Relaxed surfaces of Mn3Co4Si (I4/mmm)

Miller indices refer to the conventional cell with roughly a = 4.0 Å, c = 11.4 Å. A slab's termination, or an adsorbate's site, needn't be the most stable one. Unless it was free, the lattice is the bulk crystal's, which may come from another functional.

A (114) slab with F added as an adsorbate (16 Co, 1 F, 12 Mn and 4 Si atoms, net moment 62.7 μB), relaxed in r2SCAN with the first 16 atoms held:
33
Lattice="5.6287 0 0 2.8143 7.9714 0 0 0 20.301" pbc="T T F"
Co 1.485 1.917 5.801
Co 4.143 1.917 5.801
Mn 5.629 3.944 5.866
Mn 2.814 4.051 5.907
Co 4.277 6.044 5.894
Co 6.98 6.044 5.894
Mn 2.814 7.962 5.924
Si 5.629 7.96 6.123
Mn 5.629 2.015 7.831
Mn 2.814 1.984 7.855
Co 4.215 4.02 7.892
Co 7.042 4.02 7.892
Si 2.814 5.981 7.916
Mn 5.629 5.974 7.913
Co 4.196 7.944 7.934
Co 7.061 7.944 7.934
Mn 2.812 0.018 9.944
Co 1.38 2.036 9.853
Co 4.243 2.025 9.858
Mn 2.818 4.003 9.879
Si 5.622 3.997 9.887
Co 4.223 5.955 9.916
Co 7.021 5.957 9.936
Mn 2.812 7.957 9.967
Si 2.808 2.02 11.672
Mn 5.623 2.011 11.858
Co 1.455 3.913 11.862
Co 4.155 3.924 11.901
Mn 5.625 5.914 11.928
Co 1.479 0.114 11.965
Co 4.14 0.09 11.984
Mn 2.803 6.034 11.967
F 4.22 5.529 13.342

A (114) slab (16 Co, 12 Mn and 4 Si atoms, net moment 63.4 μB), relaxed in r2SCAN with the first 16 atoms held:
32
Lattice="5.6287 0 0 2.8143 7.9714 0 0 0 20.301" pbc="T T F"
Co 1.485 1.917 5.801
Co 4.143 1.917 5.801
Mn 5.629 3.944 5.866
Mn 2.814 4.051 5.907
Co 4.277 6.044 5.894
Co 6.98 6.044 5.894
Mn 2.814 7.962 5.924
Si 5.629 7.96 6.123
Mn 5.629 2.015 7.831
Mn 2.814 1.984 7.855
Co 4.215 4.02 7.892
Co 7.042 4.02 7.892
Si 2.814 5.981 7.916
Mn 5.629 5.974 7.913
Co 4.196 7.944 7.934
Co 7.061 7.944 7.934
Mn 2.814 0.024 9.946
Co 1.381 2.036 9.867
Co 4.246 2.035 9.868
Mn 2.814 4.005 9.887
Si 5.628 3.998 9.883
Co 4.228 5.959 9.909
Co 7.029 5.958 9.91
Mn 2.813 7.964 9.97
Si 2.811 2.018 11.677
Mn 5.628 2.015 11.878
Co 1.461 3.934 11.906
Co 4.164 3.933 11.906
Mn 5.627 5.928 11.894
Mn 2.813 6.033 11.934
Co 1.485 0.09 12.002
Co 4.141 0.089 12.002
